Relaxed crystal structures

Cr3Ir5 (Amm2), relaxed in r2SCAN:
{"group": "Amm2", "cell": {"a": 4.331, "b": 5.42, "c": 9.319}, "sites": [["Cr", "2a", 0, 0, -0.0033], ["Cr", "2a", 0, 0, 0.5007], ["Cr", "2b", 0.5, 0, 0.1697], ["Ir", "2b", 0.5, 0, 0.666], ["Ir", "4d", 0, 0.2498, 0.2469], ["Ir", "4e", 0.5, 0.2518, 0.9181]]}
